Relaxed surfaces of Cu2ZnSiS4 (I-4)

Miller indices refer to the conventional cell with roughly a = 5.3 Å, c = 10.3 Å. A slab's termination, or an adsorbate's site, needn't be the most stable one. Unless it was free, the lattice is the bulk crystal's, which may come from another functional.

A (101) slab (6 Cu, 12 S, 3 Si and 3 Zn atoms), relaxed in r2SCAN with the first 8 atoms held:
24
Lattice="5.263 0 0 -2.6315 5.8068 0 0 0 27.5537" pbc="T T F"
Cu 2.631 3.422 11.762
S 1.263 1.687 12.454
Cu 0 5.729 12.934
S -1.228 3.901 13.54
Si 0 2.229 14.107
S 4 0.574 14.643
Zn 2.631 4.536 15.28
S 1.228 2.756 15.792
S 0.902 3.994 7.516
Cu 2.564 5.254 7.902
Cu 2.34 2.667 8.594
S 1.484 0.571 8.834
Si 0.033 4.626 9.372
S -1.248 2.987 9.969
Zn 0.005 1.122 10.631
S 1.227 5.143 11.075
Cu 2.602 1.012 16.481
S -1.377 5.08 17.122
Cu 0.053 3.382 17.71
S 4.082 1.51 18.147
Si 2.646 5.619 18.852
S 1.354 4.039 19.436
Zn 2.301 1.99 19.471
S 1.149 0.374 20.49

A (110) slab (12 Cu, 24 S, 6 Si and 6 Zn atoms), relaxed in r2SCAN:
48
Lattice="7.443 0 0 0 10.3525 0 0 0 25.3045" pbc="T T F"
S 0.02 4.142 7.008
S 3.874 9.29 6.962
Cu 2.569 7.787 7.676
Zn 1.265 2.612 7.8
S 5.752 6.53 8.668
S 5.484 1.3 8.769
Si 3.876 10.228 8.793
Si 7.365 5.204 8.85
S 1.975 1.025 9.044
S 1.825 6.302 8.983
Cu 7.333 0.243 9.393
Cu 3.94 5.511 9.395
S 7.44 3.958 10.644
Cu 1.784 2.547 10.749
Zn 5.61 2.501 10.745
Cu 5.511 7.584 10.662
S 3.805 9.12 10.67
Zn 1.934 7.755 10.802
S 3.695 3.852 10.897
S 7.391 8.98 10.946
S 1.743 1.186 12.618
Si 3.726 5.099 12.648
S 5.46 6.369 12.613
S 5.704 1.193 12.691
Cu 7.436 5.161 12.651
S 1.978 6.362 12.686
Cu 3.729 10.337 12.654
Si 7.438 10.275 12.657
S 3.773 3.803 14.359
S 0.026 9.028 14.407
Zn 1.788 2.579 14.502
Cu 5.653 2.408 14.642
S 7.36 3.944 14.634
Cu 1.937 7.723 14.556
Zn 5.555 7.677 14.559
S 3.724 9.134 14.661
Cu 7.224 0.334 15.909
Cu 3.831 5.419 15.911
S 1.896 1.126 16.322
S 1.747 6.201 16.26
Si 3.8 0.028 16.454
Si 7.289 5.052 16.512
S 5.681 6.476 16.536
S 5.412 1.354 16.636
Zn 2.457 7.788 17.505
Cu 1.152 2.611 17.629
S 7.291 4.114 18.343
S 3.702 9.318 18.296

A (101) slab (12 Cu, 24 S, 6 Si and 6 Zn atoms), relaxed in r2SCAN with the first 18 atoms held:
48
Lattice="6.3752 0 0 -2.0304 9.5874 0 0 0 28.2146" pbc="T T F"
Cu 4.203 0.984 11.762
Cu 0 5.778 11.762
S 3.187 2.947 12.454
S -1.016 7.741 12.454
Cu 1.015 2.429 12.934
Cu 3.188 7.223 12.934
S -0.143 4.302 13.54
S 2.029 9.096 13.54
Si 4.203 3.874 14.107
Si 0 8.667 14.107
S 1.044 0.914 14.643
S 3.216 5.708 14.643
Zn 5.218 0.524 15.28
Zn 1.015 5.318 15.28
S 4.176 2.538 15.792
S -0.027 7.332 15.792
Cu 2.03 1.969 16.453
Cu 4.203 6.763 16.453
S 5.341 2.303 7.615
S 1.253 6.863 7.64
Cu 5.82 0.27 7.96
Cu 3.494 1.615 8.705
Cu -0.609 6.379 8.681
S 2.007 3.302 8.758
S 4.193 7.973 8.868
Si 2.094 7.579 9.348
Si 0.018 2.891 9.367
S 5.369 4.688 10.031
S 1.183 9.46 10.023
Zn 3.121 4.312 10.474
Zn -1.04 9.14 10.528
S -0.03 1.552 11.105
S 2.147 6.312 11.133
S 0.956 3.893 17.147
S 3.198 8.746 17.212
Cu 5.172 3.332 17.688
Cu 1.042 8.151 17.667
S 1.895 0.461 18.204
S 3.96 5.233 18.158
Si 6.219 0.179 18.821
Si 1.947 4.736 18.831
S 0.866 6.561 19.35
Zn 3.059 1.918 19.465
S 5.314 1.958 19.511
Zn 4.965 6.654 19.526
Cu 2.392 7.743 20.212
S 2.053 3.594 20.556
S 4.325 8.531 20.625

A (112) slab (8 Cu, 16 S, 4 Si and 4 Zn atoms), relaxed in r2SCAN with the first 12 atoms held:
32
Lattice="6.3752 0 0 0 7.443 0 0 0 26.0949" pbc="T T F"
Cu 2.03 0 10.832
Cu 5.218 1.861 10.832
Si 2.03 3.721 10.832
Zn 5.218 5.582 10.832
S 2.003 3.747 12.982
S 5.247 1.762 13.113
S 1.887 7.418 13.143
S 5.218 5.681 13.154
Si 6.233 0 13.853
Zn 3.046 1.861 13.853
Cu 6.233 3.721 13.853
Cu 3.046 5.582 13.853
S 3.361 5.753 6.906
S 3.389 1.787 6.978
S 6.31 7.428 6.971
Si 4.316 7.439 7.779
Cu 3.705 3.814 7.924
Cu 1.405 6.044 7.949
Zn 1.397 1.391 7.956
S 4.207 0.023 9.956
S 1 1.969 10.132
S 1.032 5.465 10.07
S 4.056 3.692 10.153
S 6.231 0 16.015
S 3.061 1.934 16.189
S 5.986 3.666 16.164
S 3.077 5.425 16.157
Cu 0.895 1.928 16.377
Cu 4.026 7.398 16.365
Zn 0.88 5.448 16.452
Si 4.013 3.681 17.178
S 3.983 3.695 19.133

A (102) slab (12 Cu, 24 S, 6 Si and 6 Zn atoms), relaxed in r2SCAN with the first 16 atoms held:
48
Lattice="5.263 0 0 0 14.7638 0 0 0 23.5518" pbc="T T F"
S 4 1.89 10.823
Si 0 3.63 10.841
S 4.035 5.395 10.834
Cu 0 7.321 10.841
Cu 0 11.012 10.841
S 3.859 12.852 10.76
Zn 0 14.703 10.841
S 3.895 9.146 10.946
S 1.228 3.593 12.606
Cu 2.631 1.754 12.686
Zn 2.631 5.444 12.686
S 1.368 7.396 12.668
Si 2.631 9.135 12.686
S 1.404 10.901 12.679
Cu 2.631 12.826 12.686
S 1.263 14.652 12.791
S 3.829 1.789 6.712
S 4.018 5.575 7.035
S 4.036 9.057 7.117
S 3.743 12.874 7.162
Cu 4.874 0.051 7.607
Zn 4.909 3.434 7.585
Cu 4.855 11.036 7.705
Si 4.881 7.286 7.792
Cu 2.942 1.715 8.772
Cu 2.692 5.434 8.946
Si 2.656 12.938 8.94
S 1.336 7.311 8.968
Zn 2.641 9.332 8.999
S 1.359 11.181 9.015
S 1.416 14.702 8.979
S 1.308 3.584 9.138
S 3.86 9.078 14.442
S 4.119 1.711 14.472
S 4.015 12.866 14.511
Si 5.254 14.591 14.538
Cu 0.093 7.288 14.604
Cu 0.19 3.661 14.677
S 3.808 5.378 14.68
Zn 0.166 10.931 14.755
Zn 2.308 1.689 15.79
Si 2.007 5.389 15.8
Cu 2.16 9.036 15.944
Cu 2.277 12.653 15.904
S 1.137 14.615 16.323
S 1.223 7.115 16.589
S 1.349 3.59 16.66
S 1.251 10.883 16.701
